Relaxed surfaces of PbTe3CaMg (P3m1)

Miller indices refer to the conventional cell with roughly a = 4.4 Å, c = 10.8 Å. A slab's termination, or an adsorbate's site, needn't be the most stable one. Unless it was free, the lattice is the bulk crystal's, which may come from another functional.

A (01-12) slab (5 Ca, 5 Mg, 5 Pb and 15 Te atoms), relaxed in r2SCAN with the first 6 atoms held:
30
Lattice="4.4396 0 0 0 13.411 0 0 0 27.8659" pbc="T T F"
Ca 2.22 6.849 13.842
Te 0 9.129 13.81
Pb 2.22 2.226 13.948
Te 0 4.583 13.863
Mg 2.22 11.202 13.924
Te 0 13.248 14.056
Te 0 0.174 7.454
Te 0 4.754 7.484
Ca 2.22 2.452 7.63
Te 0 8.766 7.672
Pb 2.22 11.158 7.687
Mg 2.22 6.755 7.917
Pb 0 0.044 10.616
Mg 0 8.965 10.596
Te 2.22 2.358 10.706
Ca 0 4.626 10.685
Te 2.22 6.901 10.754
Te 2.22 11.009 10.761
Te 2.22 11.281 16.929
Te 2.22 1.994 17.094
Te 2.22 6.749 17.113
Ca 0 9.024 17.085
Mg 0 13.324 17.113
Pb 0 4.333 17.225
Mg 2.22 2.189 19.924
Ca 2.22 11.285 20.025
Te 0 0.11 20.114
Pb 2.22 6.704 20.174
Te 0 9.033 20.286
Te 0 4.14 20.371

A (11-20) slab (5 Ca, 5 Mg, 5 Pb and 15 Te atoms), relaxed in r2SCAN:
30
Lattice="7.6896 0 0 0 10.9875 0 0 0 23.8992" pbc="T T F"
Te 2.719 2.059 7.367
Te 4.709 8.796 7.371
Pb 0.351 0.229 7.484
Te 0.089 5.816 7.524
Ca 5.233 4.042 7.62
Mg 2.439 7.333 8.097
Te 6.444 1.933 9.486
Mg 6.233 7.461 9.455
Pb 3.85 10.887 9.473
Ca 1.329 3.818 9.662
Te 1.042 9.191 9.733
Te 3.901 5.607 9.852
Pb 0.039 0.171 11.95
Te 2.579 1.976 11.95
Ca 5.266 3.73 11.95
Te 0.087 5.766 11.95
Mg 2.596 7.32 11.95
Te 5.02 8.926 11.95
Te 3.901 5.607 14.047
Ca 1.329 3.818 14.237
Te 1.042 9.191 14.167
Te 6.444 1.933 14.413
Mg 6.233 7.461 14.445
Pb 3.85 10.887 14.427
Mg 2.439 7.333 15.802
Ca 5.233 4.042 16.279
Pb 0.351 0.229 16.415
Te 0.089 5.816 16.375
Te 2.719 2.059 16.532
Te 4.709 8.796 16.529

A (01-13) slab (10 Ca, 10 Mg, 10 Pb and 30 Te atoms), relaxed in r2SCAN with the first 24 atoms held:
60
Lattice="8.8792 0 0 -2.2198 15.9301 0 0 0 28.2795" pbc="T T F"
Ca 0 10.096 11.795
Ca 4.44 10.096 11.795
Te 2.22 7.88 12.264
Te 6.659 7.88 12.264
Pb 0 5.586 12.814
Pb 4.44 5.586 12.814
Te 2.22 3.266 13.391
Te 6.659 3.266 13.391
Mg 0 1.233 13.667
Mg 4.44 1.233 13.667
Te 0 15.109 13.965
Te 4.44 15.109 13.965
Ca 2.22 12.88 14.447
Ca 6.659 12.88 14.447
Te 0 10.663 14.916
Te 4.44 10.663 14.916
Pb 2.22 8.37 15.466
Pb 6.659 8.37 15.466
Te 0 6.049 16.043
Te 4.44 6.049 16.043
Mg 2.22 4.017 16.319
Mg 6.659 4.017 16.319
Te 0 1.963 16.617
Te 4.44 1.963 16.617
Pb 6.652 15.576 7.701
Te -0.065 13.584 8.127
Te 4.494 13.568 8.134
Te 0.023 9.594 8.637
Te 4.428 9.567 8.64
Mg 2.236 11.536 8.707
Mg 6.664 11.738 8.702
Ca 2.204 7.356 9.242
Ca 6.683 7.381 9.241
Te -0.005 5.12 9.575
Te 4.45 5.123 9.585
Pb 2.277 2.883 10.3
Pb 6.604 2.88 10.302
Te 0.005 0.489 10.661
Te 4.441 0.559 10.786
Mg 0.04 14.427 10.925
Mg 4.397 14.425 10.93
Te 2.217 12.34 11.413
Te 6.659 12.31 11.468
Ca -0.033 15.65 17.203
Ca 4.469 15.648 17.202
Te 6.659 13.383 17.591
Te 2.216 13.455 17.648
Pb -0.087 11.084 17.983
Pb 4.521 11.083 17.983
Te 2.219 8.764 18.689
Te 6.655 8.787 18.671
Mg 0.049 6.734 18.756
Mg 4.385 6.736 18.755
Te 2.21 4.785 19.311
Te 6.667 4.843 19.311
Ca -0.014 2.609 19.649
Ca 4.453 2.586 19.662
Te 2.225 0.495 20.279
Te 6.661 0.484 20.283
Pb 2.215 14.507 20.584

A (01-11) slab (8 Ca, 8 Mg, 8 Pb and 24 Te atoms), relaxed in r2SCAN with the first 18 atoms held:
48
Lattice="8.8792 0 0 -2.2198 11.6408 0 0 0 29.5362" pbc="T T F"
Ca 2.22 5.774 12.287
Ca 6.659 5.774 12.287
Te 0 7.978 12.874
Te 4.44 7.978 12.874
Mg 2.22 9.942 13.544
Mg 6.659 9.942 13.544
Te 2.22 0.236 14.225
Te 6.659 0.236 14.225
Pb 0 2.565 14.768
Pb 4.44 2.565 14.768
Te 2.22 4.857 15.324
Te 6.659 4.857 15.324
Ca 0 7.044 15.916
Ca 4.44 7.044 15.916
Te 2.22 9.248 16.503
Te 6.659 9.248 16.503
Mg 0 11.212 17.173
Mg 4.44 11.212 17.173
Pb 0.003 0.488 7.546
Te 2.21 2.447 7.96
Te 6.66 2.43 7.956
Ca -0.015 4.514 8.783
Ca 4.45 4.568 8.754
Te 2.224 6.792 9.2
Te 6.65 6.805 9.225
Mg 0.058 8.593 10.118
Mg 4.382 8.589 10.11
Te 6.661 10.625 10.279
Te 2.221 10.587 10.582
Pb 2.28 1.337 10.919
Pb 6.598 1.334 10.923
Te 0.002 3.573 11.715
Te 4.438 3.581 11.659
Te 4.441 1.547 17.726
Te 0.001 1.587 17.781
Pb 2.172 3.843 18.568
Pb 6.714 3.85 18.56
Te 0.009 6.175 19.065
Te 4.433 6.143 19.259
Ca 2.173 8.397 19.461
Ca 6.702 8.363 19.455
Te -0.026 10.503 20.141
Te 4.458 10.461 20.12
Mg -0.026 0.774 20.446
Mg 4.454 0.873 20.48
Te 2.334 2.566 21.471
Te 6.573 2.554 21.47
Pb 4.451 4.603 21.981
